Relaxed surfaces of Zr5CN4 (R-3m)

Miller indices refer to the conventional cell with roughly a = 3.2 Å, c = 40.5 Å. A slab's termination, or an adsorbate's site, needn't be the most stable one. Unless it was free, the lattice is the bulk crystal's, which may come from another functional.

A (01-12) slab (4 C, 16 N and 20 Zr atoms), relaxed in r2SCAN:
40
Lattice="3.2415 0 0 0 13.6112 0 0 0 27.7885" pbc="T T F"
Zr 0 3.984 7.783
N 1.621 2.525 8.255
N 1.621 5.307 8.651
Zr 0 1.112 9.077
C 1.621 13.249 9.689
Zr 0 6.318 9.828
Zr 1.621 3.62 10.345
Zr 0 11.832 10.511
N 1.621 7.511 10.827
N 0 2.104 11.009
N 1.621 10.359 11.197
N 0 4.911 11.428
Zr 1.621 0.688 11.809
Zr 0 8.866 11.847
Zr 1.621 6.067 12.548
C 0 12.827 12.468
Zr 0 3.242 13.104
Zr 1.621 11.383 13.244
N 0 7.182 13.585
N 1.621 1.761 13.848
N 0 9.92 13.941
N 1.621 4.5 14.204
Zr 0 0.298 14.545
Zr 1.621 8.439 14.684
Zr 0 5.614 15.241
C 1.621 12.466 15.32
Zr 1.621 2.815 15.941
Zr 0 10.993 15.98
N 1.621 6.77 16.361
N 0 1.322 16.591
N 1.621 9.578 16.78
N 0 4.17 16.962
Zr 1.621 13.46 17.278
Zr 0 8.061 17.444
Zr 1.621 5.363 17.96
C 0 12.043 18.099
Zr 1.621 10.569 18.711
N 0 6.375 19.137
N 0 9.157 19.534
Zr 1.621 7.697 20.005

A (01-15) slab (4 C, 16 N and 20 Zr atoms), relaxed in r2SCAN with the first 18 atoms held:
40
Lattice="3.2415 0 0 1.6208 14.2707 0 0 0 26.9038" pbc="T T F"
Zr 1.621 4.92 11.448
Zr 3.242 2.073 11.45
Zr 3.242 13.497 11.453
N 1.621 11.887 11.884
Zr 3.242 10.34 12.338
N 1.621 2.96 12.748
N 3.242 0.267 12.804
C 1.621 8.748 12.776
Zr 3.242 7.157 13.214
N 1.621 5.61 13.668
Zr 1.621 1.153 14.102
Zr 3.242 4 14.1
Zr 1.621 12.577 14.105
N 3.242 10.966 14.536
Zr 1.621 9.42 14.99
N 3.242 2.039 15.4
C 3.242 7.828 15.428
N 3.242 13.617 15.456
N 3.242 1.87 7.843
Zr 1.621 2.792 8.782
Zr 3.242 0.072 8.913
N 3.242 12.809 9.149
Zr 1.621 11.275 9.767
N 1.621 1.164 10.14
N 3.242 3.803 10.134
C 3.242 9.702 10.082
Zr 1.621 8.133 10.65
N 3.242 6.555 11.05
Zr 1.621 6.268 15.835
N 3.242 4.735 16.356
Zr 1.621 3.088 16.711
Zr 3.242 11.544 16.661
Zr 3.242 0.245 16.788
N 1.621 10.094 17.216
Zr 3.242 8.461 17.572
N 1.621 1.148 18.058
C 1.621 6.906 18.108
Zr 3.242 5.338 18.434
N 1.621 3.8 18.981
Zr 3.242 2.279 19.156

A (01-18) slab (5 C, 20 N and 25 Zr atoms), relaxed in r2SCAN:
50
Lattice="3.2415 0 0 0 15.4208 0 0 0 27.6793" pbc="T T F"
N 0 12.637 7.774
N 1.621 9.163 8.549
Zr 0 10.739 8.584
Zr 0 7.541 8.845
Zr 1.621 13.494 8.768
C 1.621 5.919 8.89
Zr 0 4.283 9.15
N 1.621 2.599 9.263
Zr 0 1.054 9.534
N 1.621 11.593 9.965
N 0 14.261 10.363
Zr 1.621 9.427 10.937
N 0 7.752 10.99
Zr 1.621 6.165 11.243
C 0 4.535 11.337
Zr 0 12.294 11.385
Zr 1.621 2.889 11.577
N 0 1.28 11.721
Zr 1.621 15.019 11.861
N 0 10.207 12.424
N 1.621 12.886 12.837
Zr 0 8.049 13.343
N 1.621 6.395 13.495
Zr 0 4.802 13.685
C 1.621 3.156 13.84
Zr 1.621 10.866 13.84
Zr 0 1.51 13.994
N 1.621 15.338 14.185
Zr 0 13.683 14.336
N 1.621 8.847 14.842
N 0 11.526 15.255
Zr 1.621 6.713 15.818
N 0 5.032 15.958
Zr 1.621 3.423 16.102
C 0 1.777 16.342
Zr 0 9.439 16.294
Zr 1.621 0.147 16.437
Zr 1.621 12.306 16.743
N 0 13.981 16.689
N 0 7.472 17.316
N 1.621 10.14 17.714
Zr 0 5.258 18.145
N 1.621 3.714 18.416
Zr 0 2.029 18.529
C 1.621 0.393 18.789
Zr 0 14.191 18.835
Zr 1.621 8.239 18.911
Zr 0 10.993 19.095
N 1.621 12.57 19.131
N 0 9.096 19.905

A (0 1 -1 11) slab (10 C, 40 N and 50 Zr atoms), relaxed in r2SCAN:
100
Lattice="6.483 0 0 1.6208 16.962 0 0 0 26.1563" pbc="T T F"
Zr 6.482 16.044 7.754
N 6.483 13.967 8.323
N 1.621 3.384 8.425
Zr 3.291 1.868 8.538
Zr 6.434 1.867 8.537
N 4.862 3.443 8.502
N 3.241 13.586 8.468
Zr 3.246 5.119 8.599
Zr 6.478 5.12 8.597
C 1.622 6.78 8.563
C 4.861 6.775 8.56
Zr 3.241 8.39 8.746
Zr 6.483 8.398 8.747
N 1.6 10.058 8.689
N 4.883 10.058 8.691
Zr 3.242 11.606 8.956
Zr 6.483 11.636 8.957
N 4.916 16.516 9.005
N 8.049 16.515 9.006
Zr 1.678 14.357 9.642
Zr 4.803 14.357 9.642
N 1.591 12.216 10.459
N 4.892 12.217 10.459
Zr 1.621 0.051 10.569
Zr 4.863 0.099 10.677
N 3.241 1.771 10.718
N 6.483 1.773 10.719
Zr 1.62 3.384 10.798
Zr 4.862 3.395 10.823
C 3.239 5.056 10.795
C 6.485 5.057 10.795
Zr 1.621 6.693 10.924
Zr 4.862 6.689 10.927
N 3.241 8.298 10.896
N 6.483 8.297 10.899
Zr 1.614 9.967 11.077
Zr 4.869 9.966 11.08
N 3.241 14.803 11.271
N 6.483 14.799 11.284
Zr 3.241 12.667 11.958
Zr 6.483 12.704 11.965
N 3.244 10.513 12.683
N 6.481 10.519 12.683
Zr 1.626 15.373 12.871
Zr 4.857 15.37 12.87
N 1.621 0.071 12.954
N 4.862 0.065 12.981
Zr 3.236 1.676 13.005
Zr 6.489 1.676 13.005
C 1.62 3.327 13.064
C 4.863 3.34 13.092
Zr 3.247 4.992 13.151
Zr 6.477 4.991 13.151
N 1.621 6.603 13.175
N 4.862 6.597 13.202
Zr 3.246 8.26 13.286
Zr 6.478 8.257 13.285
N 1.623 13.11 13.474
N 4.859 13.117 13.473
Zr 1.621 10.926 14.191
Zr 4.863 10.963 14.198
N 1.621 8.831 14.873
N 4.862 8.827 14.885
Zr 3.235 13.664 15.077
Zr 6.49 13.663 15.079
Zr 3.242 16.941 15.229
Zr 6.483 16.937 15.232
Zr 1.621 3.272 15.333
N 1.621 15.333 15.257
N 4.862 15.332 15.26
C 3.244 1.612 15.361
C 6.481 1.611 15.361
Zr 4.863 3.283 15.358
N 3.242 4.896 15.438
N 6.483 4.895 15.438
Zr 1.621 6.569 15.479
Zr 4.862 6.617 15.587
N 3.212 11.413 15.697
N 6.513 11.414 15.698
Zr 3.3 9.272 16.514
Zr 6.425 9.273 16.515
N 3.188 7.114 17.151
N 6.538 7.114 17.15
Zr 1.621 11.994 17.199
Zr 4.862 12.024 17.2
Zr 1.621 15.232 17.409
Zr 4.862 15.24 17.411
N 3.221 13.571 17.466
N 6.504 13.572 17.468
Zr 3.237 1.549 17.558
Zr 6.488 1.547 17.559
Zr 3.192 4.8 17.619
Zr 6.532 4.801 17.619
C 3.243 16.855 17.597
C 6.482 16.85 17.593
N 1.621 3.225 17.655
N 4.862 3.284 17.731
N 4.862 10.044 17.688
N 1.621 9.663 17.833
Zr 1.621 7.586 18.402
